Relaxed surfaces of LaNa (P4/nmm)

Miller indices refer to the conventional cell with roughly a = 3.7 Å, c = 32.4 Å. A slab's termination, or an adsorbate's site, needn't be the most stable one. Unless it was free, the lattice is the bulk crystal's, which may come from another functional.

A (001) slab (6 La and 6 Na atoms), relaxed in r2SCAN with the first 8 atoms held:
12
Lattice="3.676 0 0 0 3.676 0 0 0 45.9285" pbc="T T F"
Na 2.757 2.757 13.312
Na 0.919 0.919 16.049
Na 2.757 2.757 18.835
La 0.919 0.919 21.819
La 2.757 2.757 24.393
La 0.919 0.919 27.063
La 2.757 2.757 29.88
La 0.919 0.919 32.551
Na 2.757 2.757 7.886
Na 0.919 0.919 10.587
La 2.757 2.757 35.127
Na 0.919 0.919 38.038

A (106) slab (24 La and 24 Na atoms), relaxed in r2SCAN:
48
Lattice="3.676 0 0 0 39.754 0 0 0 25.0791" pbc="T T F"
La 2.757 1.77 7.889
Na 0.919 11.794 8.048
Na 2.757 15.186 8.011
Na 0.919 18.553 7.956
Na 2.757 21.913 7.957
Na 0.919 25.355 8.011
La 0.919 31.851 8.042
La 2.757 35.11 8.01
Na 2.757 8.341 8.102
La 0.919 38.346 8.053
La 0.919 4.804 8.186
La 2.757 28.909 8.271
La 0.919 2.884 10.856
Na 2.757 19.823 10.915
La 2.757 33.057 10.86
La 0.919 36.35 10.916
La 2.757 39.486 10.91
Na 2.757 13.104 11.029
Na 0.919 16.482 10.989
Na 0.919 23.251 10.962
Na 0.919 9.748 11.065
Na 2.757 6.395 11.154
La 2.757 26.803 11.154
La 0.919 29.9 11.169
La 0.919 0.714 13.925
Na 0.919 21.123 13.926
La 2.757 37.371 13.91
Na 2.757 17.769 14.014
Na 2.757 4.266 14.117
Na 2.757 11.035 14.091
Na 0.919 14.413 14.05
Na 0.919 7.694 14.164
La 2.757 24.633 14.223
La 0.919 27.785 14.169
La 2.757 30.921 14.163
La 0.919 34.214 14.219
La 0.919 38.362 16.808
La 2.757 22.713 16.893
Na 2.757 15.723 17.031
Na 0.919 19.177 16.977
La 2.757 28.925 17.026
La 2.757 35.42 17.037
Na 2.757 2.162 17.068
Na 0.919 5.604 17.122
Na 2.757 8.964 17.123
Na 0.919 12.331 17.068
La 0.919 32.161 17.069
La 0.919 25.747 17.19

A (110) slab (24 La and 24 Na atoms), relaxed in r2SCAN:
48
Lattice="5.1987 0 0 0 33.0744 0 0 0 23.438" pbc="T T F"
La 0 1.365 7.829
Na 0 12.321 7.81
Na 2.599 15.141 7.833
Na 0 17.933 7.833
Na 2.599 20.753 7.81
La 2.599 31.709 7.829
Na 2.599 9.505 7.9
Na 0 23.569 7.9
La 2.599 3.978 8.023
La 0 29.097 8.023
La 0 6.605 8.143
La 2.599 26.469 8.143
La 2.599 1.313 10.364
Na 2.599 12.398 10.393
Na 0 15.148 10.408
Na 2.599 17.926 10.408
Na 0 20.677 10.393
La 0 31.761 10.364
La 0 3.897 10.509
La 2.599 6.483 10.491
Na 0 9.603 10.472
Na 2.599 23.471 10.472
La 0 26.591 10.491
La 2.599 29.177 10.509
La 2.599 3.897 12.929
La 0 6.483 12.947
La 2.599 26.591 12.947
La 0 29.177 12.929
Na 2.599 9.603 12.966
Na 0 12.398 13.045
Na 2.599 15.148 13.03
Na 0 17.926 13.03
Na 2.599 20.677 13.045
Na 0 23.471 12.966
La 0 1.313 13.074
La 2.599 31.761 13.074
La 2.599 6.605 15.295
La 0 26.469 15.295
La 0 3.978 15.415
La 2.599 29.097 15.415
Na 0 9.505 15.538
Na 2.599 23.569 15.538
La 2.599 1.365 15.609
Na 2.599 12.321 15.628
Na 0 15.141 15.605
Na 2.599 17.933 15.605
Na 0 20.753 15.628
La 0 31.709 15.609

A (103) slab (18 La and 18 Na atoms), relaxed in r2SCAN with the first 12 atoms held:
36
Lattice="3.676 0 0 0 34.8645 0 0 0 25.3021" pbc="T T F"
La 0.919 4.858 11.307
Na 0.919 16.704 11.382
La 0.919 28.379 11.4
La 2.757 1.835 12.237
Na 2.757 13.51 12.255
La 2.757 25.356 12.33
Na 0.919 10.331 13.132
Na 0.919 21.943 13.129
La 0.919 33.584 13.136
Na 2.757 7.107 13.995
Na 2.757 18.719 13.992
La 2.757 30.331 13.988
Na 0.919 17.97 8.088
La 0.919 30.039 8.114
La 0.919 5.854 8.373
La 2.757 2.861 8.846
Na 2.757 14.71 8.778
La 2.757 26.924 8.797
Na 0.919 23.323 9.515
Na 0.919 11.416 9.557
La 0.919 34.532 9.658
Na 2.757 20.03 10.548
Na 2.757 8.317 10.59
La 2.757 31.449 10.672
La 0.919 27.267 14.73
Na 0.919 15.49 14.844
La 0.919 3.518 14.888
La 2.757 0.369 15.655
Na 2.757 12.33 15.684
La 2.757 24.518 15.889
Na 0.919 21.003 16.581
La 0.919 32.105 16.583
Na 0.919 6.293 17.256
Na 2.757 17.616 17.297
La 2.757 28.808 17.252
Na 2.757 3.039 18.246
